Relaxed point defects in CuBe2O2F (R-3m)

Each is one defect in a periodic cell, named by the atoms that it adds and removes. Nearby atoms may have rearranged, and its site needn't be the most stable one. Unless it was free, the lattice is the bulk crystal's, which may come from another functional.

O in place of one Be atom (Be25Cu13F13O27, charge -2), relaxed in r2SCAN:
78
Lattice="1.3599 5.4959 7.8691 4.0797 -3.9257 7.8691 5.4396 1.5703 -7.8691" pbc="T T T"
O 5.435 1.565 -5.954
F 4.101 0.693 -3.949
F 6.808 0.791 -3.908
F 5.476 3.145 -3.935
Be 4.091 0.769 -2.411
Be 6.829 0.761 -2.358
Be 5.445 3.121 -2.398
O 4.109 2.321 -2.051
O 5.475 -0.042 -1.901
O 6.83 2.332 -1.872
O 5.464 4.681 -1.862
Cu 4.778 1.861 -0.21
Cu 5.536 -0.257 -0.023
Cu 0.017 -0.006 0.035
Cu 2.759 0.008 0.041
Cu 8.207 -0.021 0.027
Cu 7.02 2.386 -0.001
Cu 5.464 4.646 0.028
O 3.442 2.781 0.621
O 5.43 -0.198 1.776
O 6.979 2.447 1.798
O 6.828 -2.389 1.923
O 2.709 0.036 1.925
O 8.137 -0.007 1.909
O 5.435 4.689 1.908
O 8.175 4.753 1.932
O 3.811 2.526 2.042
Be 1.371 -0.773 2.397
Be 6.752 -0.757 2.373
Be 9.475 -0.776 2.389
Be 4.105 -0.742 2.381
Be 8.123 1.578 2.388
Be 6.796 3.87 2.377
Be 5.447 6.253 2.373
Be 2.629 1.572 2.473
Be 4.052 4.02 2.485
F 6.754 -0.769 3.936
F 4.071 -0.777 3.963
F 8.182 1.543 3.965
F 2.69 1.554 4.012
F 5.417 1.584 4.022
F 6.822 3.888 3.951
F 4.093 3.984 4.024
Be 5.461 -3.133 5.548
Be 4.113 -0.789 5.515
Be 6.831 -0.798 5.497
Be 8.165 1.535 5.519
Be 2.762 1.555 5.548
Be 5.465 1.551 5.471
Be 1.38 3.906 5.546
Be 6.812 3.876 5.496
Be 9.534 3.904 5.53
Be 4.111 3.917 5.565
O 2.742 -1.593 6.001
O 5.458 -1.577 6.027
O 4.095 0.761 6.048
O 6.832 0.761 6.04
O 2.745 3.13 6.036
O 5.459 3.137 6.044
O 8.183 3.108 6.012
O 4.1 5.496 6.025
Cu 5.439 -1.579 7.925
Cu 4.157 0.755 7.926
Cu 6.81 0.819 7.94
Cu 5.448 3.084 7.924
Cu 8.193 3.064 7.908
Cu 2.754 3.158 7.92
O 5.357 -1.568 9.828
O 4.118 0.783 9.811
O 5.401 3.133 9.812
O 6.773 0.874 9.859
Be 5.444 0.013 10.299
Be 4.071 2.351 10.279
Be 6.781 2.404 10.294
F 4.078 2.337 11.849
F 5.471 -0.009 11.866
F 6.808 2.402 11.866
O 5.459 1.555 13.889

O in place of one Be atom (Be25Cu13F13O27, charge -1, atomic moments summing to 1 μB), loosely relaxed in r2SCAN:
78
Lattice="1.3599 5.4959 7.8691 4.0797 -3.9257 7.8691 5.4396 1.5703 -7.8691" pbc="T T T"
O 5.437 1.574 -5.952
F 4.098 0.725 -3.928
F 6.823 0.794 -3.913
F 5.446 3.127 -3.909
Be 4.107 0.745 -2.39
Be 6.842 0.754 -2.365
Be 5.465 3.109 -2.366
O 5.486 -0.058 -1.903
O 4.142 2.289 -1.923
O 6.844 2.327 -1.878
O 5.467 4.674 -1.85
Cu 4.716 1.8 -0.064
Cu 5.555 -0.303 -0.044
Cu 0.018 -0.007 0.038
Cu 2.739 -0.024 0.035
Cu 8.2 -0.022 0.029
Cu 6.992 2.386 -0.012
Cu 5.475 4.693 0.029
O 3.412 2.906 0.535
O 5.43 -0.179 1.758
O 6.953 2.451 1.784
O 6.822 -2.378 1.924
O 2.713 0.044 1.908
O 8.135 0 1.911
O 3.81 2.553 1.909
O 5.435 4.709 1.906
O 8.175 4.756 1.92
Be 1.368 -0.772 2.397
Be 9.47 -0.772 2.408
Be 4.107 -0.742 2.379
Be 6.755 -0.745 2.389
Be 2.617 1.572 2.449
Be 8.109 1.585 2.387
Be 6.798 3.881 2.373
Be 5.449 6.273 2.389
Be 4.067 4.05 2.48
F 6.826 3.889 3.942
F 4.085 -0.783 3.954
F 6.798 -0.795 3.967
F 8.177 1.548 3.964
F 2.724 1.579 3.977
F 5.427 1.571 4.004
F 4.097 3.953 4.003
Be 5.463 -3.145 5.549
Be 4.118 -0.797 5.509
Be 6.84 -0.813 5.535
Be 5.469 1.539 5.456
Be 8.171 1.528 5.517
Be 2.772 1.551 5.526
Be 1.383 3.9 5.546
Be 6.822 3.861 5.483
Be 9.541 3.898 5.527
Be 4.116 3.9 5.553
O 2.749 -1.599 6.007
O 5.463 -1.587 6.033
O 4.1 0.756 6.04
O 2.75 3.121 6.032
O 5.467 3.125 6.04
O 8.189 3.1 6.021
O 4.107 5.478 6.026
O 6.837 0.753 6.057
Cu 5.376 -1.585 7.923
Cu 4.134 0.768 7.917
Cu 2.75 3.146 7.914
Cu 5.441 3.091 7.916
Cu 8.21 3.061 7.911
Cu 6.779 0.877 7.957
O 5.36 -1.563 9.825
O 4.105 0.789 9.8
O 5.404 3.139 9.8
O 6.767 0.877 9.863
Be 5.424 0.022 10.309
Be 4.07 2.356 10.279
Be 6.779 2.413 10.306
F 4.083 2.337 11.846
F 5.461 -0.011 11.867
F 6.811 2.394 11.869
O 5.463 1.547 13.896

Cu in place of one F atom (Be26Cu14F12O26, charge +2), relaxed in r2SCAN:
78
Lattice="1.3599 5.4959 7.8691 4.0797 -3.9257 7.8691 5.4396 1.5703 -7.8691" pbc="T T T"
O 5.44 1.558 -6.002
F 4.068 0.768 -3.958
F 6.823 0.776 -3.958
F 5.429 3.144 -3.956
Be 4.078 0.762 -2.409
Be 6.801 0.775 -2.409
Be 5.436 3.135 -2.409
O 5.444 -0.015 -1.925
O 4.076 2.34 -1.923
O 6.808 2.354 -1.934
Cu 5.447 -0.041 -0.052
Cu 4.049 2.352 -0.057
Cu 6.84 2.379 -0.066
Cu 2.717 -0.014 -0.017
Cu 8.163 -0.007 -0.008
Cu 5.434 4.711 -0.016
Cu 6.798 7.063 0
Be 5.445 1.588 1.741
O 4.086 2.348 1.836
O 6.806 2.344 1.828
O 6.792 -2.363 1.883
O 2.724 -0.012 1.865
O 5.435 0.005 1.865
O 8.155 -0.014 1.87
O 1.373 2.341 1.899
O 5.44 4.698 1.865
O 8.156 4.691 1.886
Be 6.826 -0.817 2.336
Be 1.351 -0.8 2.359
Be 4.045 -0.813 2.353
Be 9.526 -0.806 2.363
Be 2.715 1.549 2.35
Be 8.165 1.542 2.371
Be 4.094 3.931 2.384
Be 6.794 3.929 2.362
Be 5.444 6.27 2.359
F 4.132 -0.702 3.947
F 6.723 -0.696 3.932
F 7.99 1.544 3.938
F 2.902 1.555 3.924
F 4.145 3.819 3.941
F 6.746 3.815 3.924
Cu 5.413 1.125 3.951
Be 5.434 -3.163 5.508
Be 4.071 -0.832 5.546
Be 6.796 -0.831 5.524
Be 2.714 1.58 5.492
Be 8.165 1.571 5.508
Be 1.354 3.918 5.51
Be 4.065 3.919 5.502
Be 6.816 3.915 5.481
Be 9.52 3.908 5.508
O 2.717 -1.58 5.987
O 5.437 -1.581 6.01
O 4.091 0.776 6.022
O 6.784 0.767 6.025
O 9.503 0.773 5.975
O 2.722 3.125 5.998
O 5.442 3.137 6.034
O 8.152 3.123 5.995
O 4.081 5.478 5.977
Be 5.442 1.585 6.14
Cu 5.45 -1.589 7.892
Cu 4.057 0.743 7.925
Cu 6.836 0.751 7.924
Cu 2.712 3.137 7.879
Cu 8.158 3.137 7.876
Cu 5.431 3.178 7.927
O 4.075 0.762 9.797
O 6.806 0.771 9.794
O 5.434 3.13 9.793
Be 5.445 -0.019 10.28
Be 4.068 2.337 10.277
Be 6.8 2.342 10.277
F 5.444 -0.032 11.828
F 4.062 2.342 11.826
F 6.805 2.363 11.826
O 5.437 1.556 13.87

Cu in place of one F atom (Be26Cu14F12O26, charge +1, atomic moments summing to 0.7 μB), loosely relaxed in r2SCAN:
78
Lattice="1.3599 5.4959 7.8691 4.0797 -3.9257 7.8691 5.4396 1.5703 -7.8691" pbc="T T T"
O 5.439 1.56 -5.999
F 4.072 0.765 -3.957
F 6.817 0.776 -3.956
F 5.43 3.139 -3.953
Be 4.081 0.762 -2.406
Be 6.796 0.774 -2.405
Be 5.438 3.132 -2.403
O 5.444 -0.013 -1.927
O 4.081 2.335 -1.922
O 6.803 2.349 -1.931
Cu 4.052 2.356 -0.055
Cu 6.842 2.376 -0.066
Cu 2.724 -0.01 -0.015
Cu 5.431 -0.047 -0.045
Cu 8.155 0.001 -0.004
Cu 5.433 4.705 -0.012
Cu 6.798 7.064 0
O 4.067 2.361 1.82
O 6.823 2.358 1.808
O 6.795 -2.368 1.884
O 2.721 -0.007 1.87
O 5.433 -0.003 1.862
O 8.153 -0.013 1.875
Be 5.446 1.608 1.904
O 1.362 2.345 1.895
O 5.442 4.698 1.868
O 8.161 4.7 1.887
Be 6.821 -0.817 2.342
Be 1.354 -0.796 2.363
Be 4.045 -0.812 2.356
Be 9.521 -0.8 2.366
Be 8.166 1.549 2.374
Be 2.712 1.557 2.356
Be 4.091 3.929 2.385
Be 6.799 3.927 2.363
Be 5.443 6.267 2.361
F 6.763 -0.774 3.933
Cu 5.406 1.054 3.938
F 8.087 1.539 3.938
F 2.795 1.56 3.925
F 4.117 3.868 3.941
F 6.778 3.856 3.921
F 4.089 -0.765 3.95
Be 5.436 -3.161 5.506
Be 4.065 -0.829 5.546
Be 6.801 -0.83 5.523
Be 2.713 1.577 5.49
Be 8.167 1.566 5.505
Be 1.358 3.916 5.507
Be 4.072 3.919 5.498
Be 6.813 3.915 5.478
Be 9.515 3.906 5.505
O 2.71 -1.586 5.989
O 5.435 -1.583 6.004
O 4.079 0.769 6.033
O 6.798 0.761 6.034
O 9.513 0.772 5.979
Be 5.444 1.601 5.971
O 2.724 3.128 5.996
O 8.154 3.121 5.992
O 5.444 3.16 6.049
O 4.079 5.484 5.976
Cu 5.449 -1.574 7.888
Cu 4.064 0.753 7.922
Cu 6.833 0.752 7.921
Cu 2.72 3.132 7.878
Cu 8.152 3.138 7.873
Cu 5.449 3.192 7.925
O 4.082 0.767 9.795
O 6.804 0.776 9.795
O 5.434 3.127 9.797
Be 5.445 -0.014 10.276
Be 4.072 2.339 10.272
Be 6.798 2.342 10.273
F 5.445 -0.025 11.826
F 4.064 2.34 11.823
F 6.802 2.358 11.824
O 5.436 1.558 13.868

Cu in place of one O atom (Be26Cu14F13O25, charge +1), loosely relaxed in r2SCAN:
78
Lattice="1.3599 5.4959 7.8691 4.0797 -3.9257 7.8691 5.4396 1.5703 -7.8691" pbc="T T T"
Cu 5.423 1.56 -5.85
F 4.089 0.791 -3.943
F 6.789 0.789 -3.944
F 5.441 3.129 -3.945
Be 4.075 0.781 -2.325
Be 6.806 0.782 -2.327
Be 5.439 3.146 -2.327
O 5.44 0.005 -1.883
O 4.085 2.352 -1.882
O 6.795 2.352 -1.884
Cu 2.683 -0.029 0.007
Cu 5.462 -0.003 -0.004
Cu 8.208 -0.024 0.005
Cu 4.072 2.335 -0.003
Cu 6.792 2.37 -0.003
Cu 5.437 4.767 0.006
O 6.732 -2.35 1.891
O 2.804 -0.026 1.91
O 5.481 0.004 1.875
O 8.143 0.081 1.908
O 4.067 2.318 1.876
O 1.402 2.41 1.888
O 6.777 2.385 1.877
O 5.378 4.65 1.912
O 8.186 4.648 1.892
Be 4.181 -0.788 2.371
Be 6.814 -0.768 2.391
Be 2.73 1.548 2.39
Be 5.441 1.568 2.369
Be 8.112 1.655 2.37
Be 4.029 3.837 2.371
Be 6.777 3.926 2.392
Be 1.787 -1.041 2.505
Be 9.532 -0.29 2.501
Be 4.988 6.029 2.514
F 4.1 -0.81 3.925
F 6.827 -0.79 3.936
F 2.704 1.549 3.935
F 5.44 1.569 3.921
F 8.172 1.597 3.924
F 4.049 3.92 3.925
F 6.791 3.949 3.937
Be 5.437 -3.144 5.463
Be 4.09 -0.792 5.497
Be 6.8 -0.784 5.499
Be 2.722 1.569 5.499
Be 5.44 1.569 5.482
Be 8.161 1.581 5.496
Be 1.36 3.93 5.461
Be 4.07 3.92 5.497
Be 6.799 3.924 5.5
Be 9.525 3.924 5.463
O 2.722 -1.573 5.978
O 5.446 -1.579 5.97
O 4.08 0.78 5.968
O 6.804 0.787 5.967
O 9.522 0.786 5.976
O 2.711 3.139 5.97
O 5.436 3.141 5.966
O 8.165 3.149 5.971
O 4.077 5.495 5.979
Cu 4.081 0.78 7.841
Cu 6.806 0.788 7.84
Cu 5.437 3.136 7.84
Cu 5.438 -1.62 7.853
Cu 2.681 3.168 7.855
Cu 8.206 3.161 7.856
O 4.092 0.766 9.733
O 6.811 0.803 9.731
O 5.418 3.139 9.732
Be 5.487 0.055 10.219
Be 4.104 2.288 10.219
Be 6.727 2.366 10.219
F 5.426 -0.031 11.764
F 4.062 2.383 11.764
F 6.834 2.355 11.764
O 5.441 1.569 13.73
Cu 5.442 1.567 15.617

Cu in place of one O atom (Be26Cu14F13O25, charge +3), loosely relaxed in r2SCAN:
78
Lattice="1.3599 5.4959 7.8691 4.0797 -3.9257 7.8691 5.4396 1.5703 -7.8691" pbc="T T T"
Cu 5.439 1.618 -5.827
F 4.142 0.815 -3.939
F 6.734 0.821 -3.942
F 5.437 3.065 -3.935
Be 4.08 0.778 -2.3
Be 6.796 0.782 -2.3
Be 5.437 3.133 -2.295
O 5.44 -0.002 -1.859
O 4.078 2.346 -1.855
O 6.795 2.35 -1.859
Cu 2.638 -0.046 0.007
Cu 5.473 -0.016 0.005
Cu 8.236 -0.034 0.015
Cu 4.053 2.311 0.004
Cu 6.78 2.366 0.003
Cu 5.449 4.793 0.009
O 6.799 -2.354 1.877
O 2.75 -0.036 1.904
O 5.492 -0.004 1.873
O 8.176 0.051 1.912
O 4.056 2.307 1.868
O 1.365 2.365 1.881
O 6.771 2.394 1.869
O 5.395 4.69 1.9
O 8.164 4.694 1.876
Be 4.193 -0.781 2.359
Be 6.826 -0.771 2.408
Be 2.721 1.538 2.405
Be 5.44 1.563 2.376
Be 8.095 1.67 2.355
Be 4.032 3.821 2.356
Be 6.775 3.934 2.405
Be 1.897 -1.116 2.628
Be 4.894 5.969 2.627
Be 9.533 -0.121 2.654
F 4.061 -0.818 3.909
F 6.827 -0.799 3.944
F 2.693 1.551 3.939
F 5.44 1.568 3.916
F 8.204 1.569 3.906
F 6.799 3.949 3.939
F 4.056 3.952 3.905
Be 5.441 -3.143 5.434
Be 1.357 3.922 5.433
Be 9.519 3.928 5.435
Be 4.083 -0.789 5.492
Be 6.795 -0.788 5.505
Be 2.72 1.568 5.501
Be 5.439 1.571 5.471
Be 8.163 1.575 5.49
Be 4.073 3.921 5.49
Be 6.8 3.921 5.501
O 2.719 -1.575 5.993
O 5.434 -1.586 5.985
O 4.08 0.78 5.967
O 6.805 0.787 5.968
O 9.524 0.783 5.99
O 2.707 3.146 5.977
O 5.434 3.141 5.965
O 8.175 3.142 5.975
O 4.072 5.495 5.986
Cu 4.095 0.798 7.824
Cu 6.82 0.809 7.824
Cu 5.433 3.148 7.825
Cu 5.404 -1.659 7.862
Cu 2.653 3.196 7.856
Cu 8.261 3.152 7.855
O 4.091 0.76 9.709
O 6.824 0.806 9.704
O 5.419 3.145 9.712
Be 5.503 0.065 10.182
Be 4.107 2.277 10.187
Be 6.727 2.377 10.187
F 5.397 -0.084 11.723
F 4.033 2.432 11.727
F 6.888 2.361 11.727
O 5.439 1.567 13.654
Cu 5.441 1.568 15.549

Cu in place of one O atom (Be26Cu14F13O25, charge -1), relaxed in r2SCAN:
78
Lattice="1.3599 5.4959 7.8691 4.0797 -3.9257 7.8691 5.4396 1.5703 -7.8691" pbc="T T T"
Cu 5.442 1.568 -6.463
F 4.04 0.757 -3.793
F 6.842 0.766 -3.793
F 5.436 3.185 -3.792
Be 4.067 0.776 -2.254
Be 6.812 0.779 -2.253
Be 5.438 3.155 -2.251
O 5.437 -0.005 -1.804
O 4.075 2.358 -1.804
O 6.804 2.357 -1.803
Cu 8.249 -0.124 0.045
Cu 2.569 -0.017 0.047
Cu 5.501 4.851 0.047
Cu 5.452 -0.014 0.063
Cu 4.053 2.352 0.064
Cu 6.818 2.371 0.065
O 6.809 -2.345 1.879
O 5.465 -0.003 1.931
O 1.369 2.339 1.886
O 4.068 2.331 1.933
O 6.79 2.373 1.934
O 8.143 4.704 1.88
O 2.754 -0.035 1.953
O 8.172 0.043 1.952
O 5.395 4.691 1.951
Be 4.112 -0.8 2.39
Be 6.838 -0.787 2.403
Be 2.704 1.534 2.407
Be 5.441 1.567 2.407
Be 8.155 1.6 2.392
Be 4.054 3.9 2.392
Be 6.78 3.952 2.404
Be 1.449 -0.849 2.566
Be 9.525 -0.675 2.566
Be 5.349 6.226 2.564
F 4.106 -0.823 3.949
F 6.854 -0.773 3.965
F 2.708 1.517 3.969
F 5.44 1.568 3.962
F 8.18 1.61 3.952
F 4.035 3.918 3.952
F 6.762 3.964 3.967
Be 5.468 -3.132 5.338
Be 1.354 3.896 5.345
Be 9.495 3.943 5.339
Be 4.089 -0.803 5.51
Be 6.805 -0.786 5.523
Be 2.717 1.565 5.528
Be 5.44 1.569 5.516
Be 8.169 1.586 5.514
Be 4.06 3.925 5.514
Be 6.795 3.931 5.525
O 5.452 -1.583 5.949
O 2.74 -1.589 6.002
O 4.083 0.776 5.989
O 6.804 0.79 5.988
O 9.524 0.813 6.008
O 2.701 3.138 5.959
O 5.432 3.14 5.99
O 8.165 3.157 5.955
O 4.053 5.485 6.005
Cu 5.381 -1.718 7.859
Cu 4.07 0.769 7.86
Cu 6.811 0.773 7.86
Cu 5.446 3.153 7.86
Cu 8.315 3.16 7.858
Cu 2.625 3.269 7.86
O 4.081 0.786 9.732
O 6.796 0.778 9.732
O 5.446 3.135 9.73
Be 5.445 -0.017 10.165
Be 4.067 2.357 10.16
Be 6.812 2.362 10.16
F 5.426 -0.192 11.688
F 6.97 2.435 11.683
F 3.924 2.463 11.683
O 5.438 1.565 13.28
Cu 5.448 1.618 15.092

Cu in place of one O atom (Be26Cu14F13O25, charge -3, atomic moments summing to 1.6 μB), loosely relaxed in r2SCAN:
78
Lattice="1.3599 5.4959 7.8691 4.0797 -3.9257 7.8691 5.4396 1.5703 -7.8691" pbc="T T T"
Cu 5.447 1.574 -6.476
F 4.066 0.783 -3.82
F 6.808 0.773 -3.813
F 5.449 3.153 -3.816
Be 4.066 0.77 -2.28
Be 6.818 0.782 -2.274
Be 5.431 3.157 -2.277
O 5.44 -0.004 -1.821
O 4.075 2.354 -1.823
O 6.799 2.36 -1.816
Cu 8.303 -0.212 0.046
Cu 5.549 4.937 0.049
Cu 2.476 -0.025 0.05
Cu 5.489 -0.027 0.052
Cu 4.026 2.323 0.052
Cu 6.794 2.405 0.055
O 6.781 -2.337 1.928
O 5.474 0.001 1.929
O 4.067 2.322 1.931
O 1.396 2.367 1.938
O 6.781 2.377 1.931
O 8.147 4.67 1.936
O 2.785 -0.037 2.01
O 8.163 0.076 2.001
O 5.376 4.664 2.005
Be 4.121 -0.797 2.39
Be 6.852 -0.781 2.405
Be 2.703 1.524 2.412
Be 5.439 1.566 2.394
Be 8.15 1.609 2.39
Be 4.052 3.891 2.393
Be 6.769 3.957 2.413
Be 1.449 -0.848 2.535
Be 9.53 -0.677 2.532
Be 5.352 6.228 2.528
F 4.147 -0.82 3.945
F 8.157 1.645 3.945
F 4.015 3.882 3.948
F 6.86 -0.754 3.972
F 2.722 1.505 3.98
F 5.44 1.568 3.959
F 6.744 3.953 3.98
Be 5.471 -3.133 5.367
Be 1.347 3.896 5.369
Be 9.501 3.952 5.368
Be 4.097 -0.809 5.507
Be 6.802 -0.784 5.528
Be 2.718 1.567 5.533
Be 5.439 1.571 5.522
Be 8.171 1.596 5.509
Be 4.048 3.925 5.512
Be 6.796 3.927 5.535
O 2.736 -1.559 5.942
O 5.463 -1.566 5.918
O 9.501 0.791 5.942
O 2.705 3.118 5.928
O 8.149 3.159 5.928
O 4.079 5.48 5.938
O 4.088 0.775 5.989
O 6.804 0.798 5.985
O 5.426 3.137 5.989
Cu 5.334 -1.801 7.878
Cu 4.075 0.738 7.863
Cu 6.849 0.801 7.863
Cu 5.394 3.174 7.865
Cu 8.396 3.156 7.876
Cu 2.586 3.342 7.881
O 4.085 0.787 9.738
O 6.798 0.786 9.74
O 5.443 3.134 9.74
Be 5.452 -0.014 10.177
Be 4.064 2.354 10.175
Be 6.81 2.368 10.174
F 5.418 -0.159 11.7
F 6.951 2.419 11.696
F 3.95 2.457 11.698
O 5.439 1.569 13.287
Cu 5.441 1.571 15.107

Cu in place of one O atom (Be26Cu14F13O25, charge +2, atomic moments summing to 0.9 μB), loosely relaxed in r2SCAN:
78
Lattice="1.3599 5.4959 7.8691 4.0797 -3.9257 7.8691 5.4396 1.5703 -7.8691" pbc="T T T"
Cu 5.447 1.628 -5.834
F 4.119 0.805 -3.943
F 6.76 0.805 -3.943
F 5.439 3.089 -3.939
Be 4.078 0.777 -2.314
Be 6.8 0.78 -2.313
Be 5.437 3.135 -2.305
O 5.44 -0.001 -1.87
O 4.079 2.347 -1.865
O 6.795 2.35 -1.868
Cu 2.661 -0.042 0.006
Cu 5.463 -0.01 0.001
Cu 8.222 -0.032 0.014
Cu 4.06 2.319 0.001
Cu 6.783 2.363 0
Cu 5.443 4.779 0.006
O 6.767 -2.349 1.883
O 2.776 -0.03 1.906
O 5.484 0 1.877
O 8.159 0.067 1.914
O 4.06 2.314 1.873
O 1.383 2.389 1.887
O 6.774 2.389 1.873
O 5.388 4.669 1.903
O 8.176 4.667 1.88
Be 4.182 -0.784 2.367
Be 6.817 -0.768 2.403
Be 2.728 1.544 2.4
Be 5.439 1.566 2.373
Be 8.101 1.664 2.363
Be 4.035 3.833 2.365
Be 6.776 3.93 2.397
Be 1.828 -1.074 2.557
Be 9.532 -0.177 2.594
Be 4.969 6.013 2.554
F 4.085 -0.814 3.92
F 6.826 -0.795 3.943
F 2.698 1.548 3.94
F 5.44 1.568 3.919
F 8.187 1.584 3.917
F 4.051 3.931 3.917
F 6.794 3.948 3.938
Be 5.439 -3.146 5.443
Be 1.358 3.924 5.443
Be 9.521 3.925 5.444
Be 4.085 -0.795 5.495
Be 6.795 -0.789 5.505
Be 2.721 1.567 5.501
Be 5.439 1.569 5.477
Be 8.163 1.577 5.494
Be 4.07 3.921 5.492
Be 6.799 3.921 5.5
O 2.719 -1.578 5.988
O 5.438 -1.587 5.981
O 4.08 0.777 5.967
O 6.805 0.786 5.967
O 9.524 0.782 5.983
O 2.707 3.141 5.973
O 5.434 3.14 5.964
O 8.17 3.144 5.971
O 4.074 5.494 5.982
Cu 4.089 0.789 7.834
Cu 6.815 0.797 7.834
Cu 5.437 3.141 7.833
Cu 5.419 -1.647 7.863
Cu 2.661 3.179 7.854
Cu 8.231 3.16 7.854
O 4.092 0.762 9.723
O 6.821 0.807 9.719
O 5.419 3.142 9.723
Be 5.5 0.063 10.198
Be 4.106 2.284 10.202
Be 6.733 2.375 10.202
F 5.411 -0.058 11.74
F 4.048 2.402 11.743
F 6.857 2.359 11.744
O 5.439 1.565 13.682
Cu 5.441 1.566 15.571

Cu in place of one O atom (Be26Cu14F13O25, charge -2, atomic moments summing to 0.8 μB), relaxed in r2SCAN:
78
Lattice="1.3599 5.4959 7.8691 4.0797 -3.9257 7.8691 5.4396 1.5703 -7.8691" pbc="T T T"
Cu 5.49 1.6 -6.465
F 4.062 0.777 -3.819
F 6.822 0.773 -3.807
F 5.442 3.186 -3.786
Be 4.068 0.772 -2.276
Be 6.817 0.779 -2.268
Be 5.437 3.154 -2.248
O 5.439 -0.004 -1.817
O 4.076 2.355 -1.809
O 6.803 2.358 -1.805
Cu 2.499 -0.048 0.046
Cu 5.502 4.85 0.044
Cu 8.278 -0.212 0.052
Cu 5.485 -0.014 0.054
Cu 4.042 2.325 0.059
Cu 6.823 2.384 0.064
O 6.789 -2.345 1.907
O 5.47 0.002 1.928
O 1.37 2.336 1.898
O 4.068 2.332 1.931
O 6.783 2.379 1.935
O 5.398 4.7 1.948
O 8.147 4.674 1.92
O 2.779 -0.031 1.988
O 8.159 0.072 2.001
Be 4.121 -0.797 2.388
Be 6.841 -0.782 2.405
Be 2.707 1.525 2.411
Be 5.44 1.567 2.401
Be 8.149 1.609 2.399
Be 4.059 3.907 2.384
Be 6.782 3.958 2.408
Be 1.465 -0.863 2.547
Be 5.367 6.261 2.532
Be 9.5 -0.668 2.569
F 4.142 -0.825 3.947
F 4.04 3.912 3.938
F 6.844 -0.773 3.976
F 2.712 1.513 3.971
F 5.44 1.568 3.961
F 8.173 1.63 3.959
F 6.74 3.962 3.971
Be 1.362 3.893 5.349
Be 5.471 -3.144 5.35
Be 9.498 3.949 5.36
Be 4.087 -0.808 5.506
Be 6.802 -0.79 5.532
Be 2.718 1.566 5.528
Be 5.438 1.57 5.519
Be 8.165 1.595 5.517
Be 4.054 3.927 5.509
Be 6.792 3.93 5.529
O 2.702 3.122 5.924
O 8.151 3.153 5.94
O 2.738 -1.568 5.957
O 5.451 -1.586 5.953
O 4.086 0.774 5.988
O 6.803 0.791 5.989
O 9.519 0.812 6.004
O 5.426 3.138 5.988
O 4.07 5.489 5.958
Cu 5.372 -1.732 7.867
Cu 4.069 0.741 7.86
Cu 6.818 0.786 7.861
Cu 5.402 3.167 7.861
Cu 8.349 3.176 7.867
Cu 2.603 3.34 7.869
O 4.083 0.783 9.733
O 6.795 0.779 9.734
O 5.444 3.134 9.734
Be 5.444 -0.021 10.163
Be 4.067 2.351 10.17
Be 6.809 2.364 10.167
F 5.417 -0.184 11.686
F 6.95 2.426 11.691
F 3.943 2.454 11.695
O 5.437 1.558 13.284
Cu 5.432 1.583 15.106

Cu in place of one Be atom (Be25Cu14F13O26, charge -1), loosely relaxed in r2SCAN:
78
Lattice="1.3599 5.4959 7.8691 4.0797 -3.9257 7.8691 5.4396 1.5703 -7.8691" pbc="T T T"
Cu 5.438 1.57 -7.854
O 5.439 1.57 -5.979
F 4.091 0.769 -3.936
F 6.806 0.806 -3.936
F 5.418 3.139 -3.937
Be 4.079 0.787 -2.382
Be 6.798 0.788 -2.382
Be 5.436 3.142 -2.382
O 5.439 0.004 -1.914
O 4.079 2.355 -1.912
O 6.795 2.358 -1.914
Cu 2.72 0.004 0.008
Cu 5.434 -0.036 -0.029
Cu 8.157 0.001 0.008
Cu 4.043 2.381 -0.031
Cu 6.837 2.377 -0.031
Cu 5.438 4.709 0.007
O 5.434 -0.331 1.803
O 3.788 2.532 1.795
O 7.097 2.52 1.8
O 2.727 0.028 1.889
O 8.134 -0.007 1.888
Cu 5.436 1.578 1.923
O 5.459 4.693 1.888
Be 1.379 -0.753 2.374
Be 4.06 -0.832 2.379
Be 6.803 -0.849 2.373
Be 9.482 -0.785 2.373
Be 2.661 1.601 2.372
Be 8.214 1.576 2.379
Be 4.048 3.969 2.377
Be 6.856 3.963 2.372
Be 5.457 6.25 2.374
F 4.056 -0.792 3.944
F 6.794 -0.801 3.935
F 2.708 1.586 3.934
F 8.177 1.555 3.943
F 4.086 3.948 3.943
F 6.815 3.929 3.935
F 5.44 1.561 4.005
Be 5.436 -3.131 5.511
Be 4.075 -0.777 5.5
Be 6.794 -0.777 5.491
Be 2.726 1.572 5.491
Be 5.438 1.571 5.489
Be 8.153 1.566 5.5
Be 1.366 3.926 5.51
Be 4.085 3.927 5.499
Be 6.795 3.921 5.491
Be 9.513 3.923 5.511
O 2.713 -1.572 5.994
O 5.434 -1.564 5.998
O 4.068 0.782 6.011
O 6.808 0.78 6.013
O 9.523 0.784 5.992
O 2.725 3.143 5.996
O 8.156 3.136 5.998
O 5.439 3.153 6.01
O 4.078 5.503 5.992
Cu 5.436 -1.569 7.887
Cu 4.094 0.771 7.897
Cu 6.804 0.809 7.897
Cu 2.723 3.145 7.887
Cu 5.422 3.136 7.897
Cu 8.159 3.139 7.887
O 5.361 -1.567 9.769
O 4.14 0.778 9.78
O 6.778 0.841 9.779
O 5.404 3.095 9.78
O 8.196 3.074 9.769
O 2.763 3.208 9.771
Be 5.457 0.004 10.258
Be 4.076 2.34 10.259
Be 6.789 2.369 10.259
F 5.461 -0.006 11.825
F 4.063 2.341 11.826
F 6.794 2.379 11.825
O 5.438 1.571 13.873
